Relaxed surfaces of Fe6Ga2Al (P-3m1)

Miller indices refer to the conventional cell with roughly a = 4.1 Å, c = 15.1 Å. A slab's termination, or an adsorbate's site, needn't be the most stable one. Unless it was free, the lattice is the bulk crystal's, which may come from another functional.

A (0001) slab (4 Al, 24 Fe and 8 Ga atoms, net moment 61.2 μB), relaxed in r2SCAN with the first 19 atoms held:
36
Lattice="4.1062 0 0 0 7.1122 0 0 0 29.4125" pbc="T T F"
Fe 0 0.019 6.128
Ga 2.053 5.73 6.487
Ga 0 2.464 6.745
Fe 2.053 1.05 7.373
Fe 0 4.857 7.422
Fe 2.053 3.551 8.297
Fe 0 0.008 8.517
Fe 2.053 5.903 9.197
Fe 0 2.4 9.261
Al 2.053 1.185 9.926
Al 0 4.741 9.926
Fe 0 0 10.923
Fe 2.053 3.556 10.923
Ga 0 2.371 11.87
Ga 2.053 5.927 11.87
Fe 2.053 1.185 12.531
Fe 0 4.741 12.531
Fe 0 0 13.456
Fe 2.053 3.556 13.456
Fe 0 2.4 14.413
Fe 2.053 5.904 14.362
Ga 2.053 1.145 15.04
Ga 0 4.789 15.113
Fe 2.053 3.526 15.875
Fe 0 0.037 16.095
Al 0 2.441 17.006
Al 2.053 5.88 16.957
Fe 2.053 1.128 17.615
Fe 0 4.815 17.776
Fe 2.053 3.561 18.351
Fe 0 0.042 18.688
Fe 0 2.573 19.542
Fe 2.053 5.815 19.476
Ga 2.053 1.122 20.136
Ga 0 4.999 20.484
Fe 2.053 3.568 20.758

A (0001) slab with O added as an adsorbate (8 Al, 48 Fe, 16 Ga and 1 O atoms, net moment 122.2 μB), relaxed in r2SCAN with the first 38 atoms held:
73
Lattice="4.1062 7.1122 0 -4.1062 7.1122 0 0 0 29.4125" pbc="T T F"
Fe 0 0.019 6.128
Fe 0 7.131 6.128
Ga -2.053 5.73 6.487
Ga 2.053 5.73 6.487
Ga 0 2.464 6.745
Ga 0 9.576 6.745
Fe 0 4.857 7.422
Fe -2.053 8.162 7.373
Fe 2.053 8.162 7.373
Fe 0 11.969 7.422
Fe -2.053 10.663 8.297
Fe 2.053 10.663 8.297
Fe 0 0.008 8.517
Fe 0 7.12 8.517
Fe -2.053 5.903 9.197
Fe 2.053 5.903 9.197
Fe 0 2.4 9.261
Fe 0 9.512 9.261
Al 0 4.741 9.926
Al -2.053 8.298 9.926
Al 2.053 8.298 9.926
Al 0 11.854 9.926
Fe 0 0 10.923
Fe -2.053 3.556 10.923
Fe 2.053 3.556 10.923
Fe 0 7.112 10.923
Ga 0 2.371 11.87
Ga -2.053 5.927 11.87
Ga 2.053 5.927 11.87
Ga 0 9.483 11.87
Fe 0 4.741 12.531
Fe -2.053 8.298 12.531
Fe 2.053 8.298 12.531
Fe 0 11.854 12.531
Fe 0 0 13.456
Fe -2.053 3.556 13.456
Fe 2.053 3.556 13.456
Fe 0 7.112 13.456
Fe 0 2.384 14.422
Fe -2.091 5.894 14.381
Fe 2.091 5.894 14.381
Fe 0 9.539 14.409
Ga -2.024 8.262 15.022
Ga 2.024 8.262 15.022
Ga 0 4.794 15.062
Ga 0 11.87 15.208
Fe -2.026 3.52 15.894
Fe 2.026 3.52 15.894
Fe 0 0.046 15.956
Fe 0 7.133 16.109
Al 0 2.394 16.995
Al -2.117 5.869 16.981
Al 2.117 5.869 16.981
Al 0 9.59 17.039
Fe -2.025 8.252 17.569
Fe 2.025 8.252 17.569
Fe 0 4.808 17.673
Fe 0 11.9 18.14
Fe -1.975 3.518 18.382
Fe 1.975 3.518 18.382
Fe 0 0.162 18.537
Fe 0 7.158 18.602
Fe 0 2.467 19.546
Fe -2.259 5.766 19.489
Fe 2.259 5.766 19.489
Fe 0 9.848 19.584
Ga -1.961 8.238 20.05
Ga 1.961 8.238 20.05
Ga 0 5.287 20.268
Fe -1.946 3.546 20.838
Fe 1.946 3.546 20.838
Ga 0 12.005 20.913
O 0 3.576 21.231

A (0001) slab with O added as an adsorbate (8 Al, 48 Fe, 16 Ga and 1 O atoms, net moment 122 μB), relaxed in r2SCAN with the first 38 atoms held:
73
Lattice="4.1062 7.1122 0 -4.1062 7.1122 0 0 0 29.4125" pbc="T T F"
Fe 0 0.019 6.128
Fe 0 7.131 6.128
Ga -2.053 5.73 6.487
Ga 2.053 5.73 6.487
Ga 0 2.464 6.745
Ga 0 9.576 6.745
Fe 0 4.857 7.422
Fe -2.053 8.162 7.373
Fe 2.053 8.162 7.373
Fe 0 11.969 7.422
Fe -2.053 10.663 8.297
Fe 2.053 10.663 8.297
Fe 0 0.008 8.517
Fe 0 7.12 8.517
Fe -2.053 5.903 9.197
Fe 2.053 5.903 9.197
Fe 0 2.4 9.261
Fe 0 9.512 9.261
Al 0 4.741 9.926
Al -2.053 8.298 9.926
Al 2.053 8.298 9.926
Al 0 11.854 9.926
Fe 0 0 10.923
Fe -2.053 3.556 10.923
Fe 2.053 3.556 10.923
Fe 0 7.112 10.923
Ga 0 2.371 11.87
Ga -2.053 5.927 11.87
Ga 2.053 5.927 11.87
Ga 0 9.483 11.87
Fe 0 4.741 12.531
Fe -2.053 8.298 12.531
Fe 2.053 8.298 12.531
Fe 0 11.854 12.531
Fe 0 0 13.456
Fe -2.053 3.556 13.456
Fe 2.053 3.556 13.456
Fe 0 7.112 13.456
Fe -2.097 5.91 14.4
Fe 2.092 5.9 14.398
Fe 0.002 9.54 14.396
Fe 0.009 2.366 14.468
Ga -0.005 4.81 15.022
Ga 1.997 8.263 15.028
Ga -1.987 8.267 15.06
Ga 0 11.867 15.16
Fe 0.001 0.114 15.924
Fe -1.976 3.51 15.884
Fe 1.972 3.52 15.888
Fe 0.004 7.111 16.212
Al -2.281 5.822 17.013
Al 2.286 5.809 17.011
Al -0.007 9.704 16.999
Al 0 2.391 17.109
Fe -0.001 4.929 17.576
Fe 1.956 8.213 17.598
Fe -1.972 8.245 17.693
Fe -1.96 3.512 18.367
Fe 1.953 3.553 18.382
Fe -0.012 0.122 18.542
Fe -0.004 11.829 18.577
Fe 0.003 7.133 18.781
Fe -2.135 5.823 19.475
Fe 2.115 5.89 19.497
Fe 0.005 9.624 19.479
Fe 0.065 2.424 19.73
Ga 2.008 8.301 20.147
Ga -0.017 4.91 20.196
Ga -1.872 8.052 20.288
Fe 1.811 10.836 20.68
Fe -1.83 10.824 20.767
Ga -0.001 12.659 20.96
O 1.225 2.189 21.249

A (0001) slab (8 Al, 48 Fe and 16 Ga atoms, net moment 121.8 μB), relaxed in r2SCAN with the first 38 atoms held:
72
Lattice="4.1062 7.1122 0 -4.1062 7.1122 0 0 0 29.4125" pbc="T T F"
Fe 0 0.019 6.128
Fe 0 7.131 6.128
Ga -2.053 5.73 6.487
Ga 2.053 5.73 6.487
Ga 0 2.464 6.745
Ga 0 9.576 6.745
Fe 0 4.857 7.422
Fe -2.053 8.162 7.373
Fe 2.053 8.162 7.373
Fe 0 11.969 7.422
Fe -2.053 10.663 8.297
Fe 2.053 10.663 8.297
Fe 0 0.008 8.517
Fe 0 7.12 8.517
Fe -2.053 5.903 9.197
Fe 2.053 5.903 9.197
Fe 0 2.4 9.261
Fe 0 9.512 9.261
Al 0 4.741 9.926
Al -2.053 8.298 9.926
Al 2.053 8.298 9.926
Al 0 11.854 9.926
Fe 0 0 10.923
Fe -2.053 3.556 10.923
Fe 2.053 3.556 10.923
Fe 0 7.112 10.923
Ga 0 2.371 11.87
Ga -2.053 5.927 11.87
Ga 2.053 5.927 11.87
Ga 0 9.483 11.87
Fe 0 4.741 12.531
Fe -2.053 8.298 12.531
Fe 2.053 8.298 12.531
Fe 0 11.854 12.531
Fe 0 0 13.456
Fe -2.053 3.556 13.456
Fe 2.053 3.556 13.456
Fe 0 7.112 13.456
Fe 0 2.368 14.439
Fe -2.093 5.904 14.413
Fe 2.093 5.904 14.413
Fe 0 9.537 14.405
Ga 0 4.795 15.047
Ga -2.003 8.265 15.038
Ga 2.003 8.265 15.038
Ga 0 11.86 15.161
Fe 0 0.074 15.924
Fe -1.996 3.509 15.878
Fe 1.996 3.509 15.878
Fe 0 7.096 16.205
Al 0 2.363 17.023
Al -2.28 5.787 17.048
Al 2.28 5.787 17.048
Al 0 9.689 17.028
Fe -1.958 8.195 17.624
Fe 1.958 8.195 17.624
Fe 0 4.875 17.651
Fe -1.965 3.493 18.355
Fe 1.965 3.493 18.355
Fe 0 0.123 18.589
Fe 0 11.807 18.61
Fe 0 7.094 18.805
Fe 0 2.491 19.54
Fe -2.104 5.844 19.533
Fe 2.104 5.844 19.533
Fe 0 9.592 19.532
Ga -2.074 8.282 20.168
Ga 2.074 8.282 20.168
Ga 0 4.859 20.356
Fe -1.83 10.811 20.721
Fe 1.83 10.811 20.721
Ga 0 12.634 21
